Relaxed structures from a DFT study of TiCl4 adsorbed on bare GaAs(110)

They can include metastable forms and reference structures, such as a clean host or a free molecule. Learned potentials proposed many of the starting structures, and made any amorphous part.

A slab (30 As, 4 Cl, 30 Ga and 1 Ti atoms), relaxed in r2SCAN+rVV10 with the first 24 atoms held:
65
Lattice="11.9803 0 0 0 11.2952 0 0 0 29" pbc="T T F"
As 1.997 1.584 5
As 5.99 1.583 5.001
As 9.984 1.584 5
As 1.997 7.231 5
As 5.99 7.231 5
As 9.984 7.231 5
Ga 0 0.397 5.671
Ga 3.993 0.396 5.671
Ga 7.987 0.396 5.671
Ga 0 6.044 5.671
Ga 3.993 6.044 5.671
Ga 7.987 6.044 5.671
Ga 1.996 2.787 7.159
Ga 5.99 2.787 7.159
Ga 9.984 2.787 7.159
As 0 4.211 7.239
As 3.993 4.21 7.239
As 7.987 4.21 7.239
Ga 1.997 8.434 7.158
Ga 5.99 8.434 7.159
Ga 9.984 8.434 7.158
As 0 9.858 7.238
As 3.994 9.858 7.238
As 7.987 9.858 7.238
Ga 3.968 0.002 9.225
Ga 8.012 0.003 9.225
As 1.985 1.438 9.236
As 5.99 1.408 9.217
As 9.996 1.439 9.237
Ga 0 5.631 9.246
Ga 3.989 5.653 9.233
Ga 7.992 5.655 9.23
As 1.989 7.074 9.23
As 5.99 7.083 9.225
As 9.991 7.075 9.231
Ga -0.001 11.274 9.246
Ga 5.992 2.91 11.159
As 3.98 4.263 11.24
As 8 4.265 11.233
As -0.001 9.816 11.229
As 3.976 9.82 11.185
As 8.003 9.822 11.185
Ga 2.007 2.803 11.301
Ga 9.973 2.805 11.302
As 0 4.218 11.262
Ga 1.99 8.368 11.342
Ga 5.99 8.41 11.312
Ga 9.989 8.368 11.344
Ga 3.813 0.302 12.77
Ga 8.172 0.304 12.771
Ga 11.979 0.363 12.77
Ga 11.977 6.048 12.865
Ga 4.062 5.93 13.033
Ga 7.917 5.922 13.035
As 5.992 1.388 13.161
As 1.952 1.603 13.488
As 10.029 1.607 13.492
As 2.017 7.203 13.501
As 9.959 7.204 13.502
As 5.991 7.326 13.456
Cl 7.661 4.325 14.883
Cl 4.329 4.354 14.924
Ti 5.975 2.649 15.332
Cl 4.348 1.534 16.347
Cl 7.58 1.592 16.437

A slab (30 As, 4 Cl, 30 Ga and 1 Ti atoms), relaxed in r2SCAN+rVV10 with the first 24 atoms held:
65
Lattice="11.9803 0 0 0 11.2952 0 0 0 29" pbc="T T F"
As 1.997 1.584 5
As 5.99 1.583 5.001
As 9.984 1.584 5
As 1.997 7.231 5
As 5.99 7.231 5
As 9.984 7.231 5
Ga 0 0.397 5.671
Ga 3.993 0.396 5.671
Ga 7.987 0.396 5.671
Ga 0 6.044 5.671
Ga 3.993 6.044 5.671
Ga 7.987 6.044 5.671
Ga 1.996 2.787 7.159
Ga 5.99 2.787 7.159
Ga 9.984 2.787 7.159
As 0 4.211 7.239
As 3.993 4.21 7.239
As 7.987 4.21 7.239
Ga 1.997 8.434 7.158
Ga 5.99 8.434 7.159
Ga 9.984 8.434 7.158
As 0 9.858 7.238
As 3.994 9.858 7.238
As 7.987 9.858 7.238
Ga 3.992 0.011 9.219
Ga 7.988 0.011 9.219
As 1.997 1.435 9.232
As 5.99 1.444 9.238
As 9.983 1.435 9.233
Ga 0 5.635 9.236
Ga 3.986 5.64 9.238
Ga 7.994 5.64 9.238
As 1.993 7.076 9.233
As 5.99 7.065 9.224
As 9.987 7.076 9.233
Ga 0 11.292 9.239
As -0.001 4.164 11.207
As 4 4.209 11.239
As 7.979 4.209 11.24
Ga 5.99 8.499 11.226
As -0.001 9.861 11.241
As 3.981 9.882 11.197
As 7.998 9.882 11.197
Ga 2.009 2.758 11.329
Ga 5.99 2.763 11.343
Ga 9.97 2.758 11.329
Ga 2 8.44 11.297
Ga 9.98 8.44 11.297
Ga -0.001 0.398 12.824
Ga -0.001 5.99 12.753
Ga 3.92 6.037 12.809
Ga 8.059 6.037 12.809
Ga 4.008 0.303 12.911
Ga 7.97 0.303 12.911
As 5.989 7.215 13.35
As 2.006 1.567 13.483
As 5.989 1.578 13.482
As 9.973 1.566 13.483
As 1.945 7.226 13.465
As 10.034 7.227 13.465
Cl 4.02 9.695 14.825
Cl 7.955 9.694 14.825
Ti 5.986 8.933 15.648
Cl 5.979 7.035 16.739
Cl 5.988 10.317 17.369

The free adsorbate (4 Cl and 1 Ti atoms), relaxed in r2SCAN+rVV10:
5
pbc="F F F"
Ti 0 0 0.001
Cl -1.583 -1.44 -0.656
Cl -1.581 1.438 0.659
Cl 1.583 1.442 0.652
Cl 1.581 -1.44 -0.656
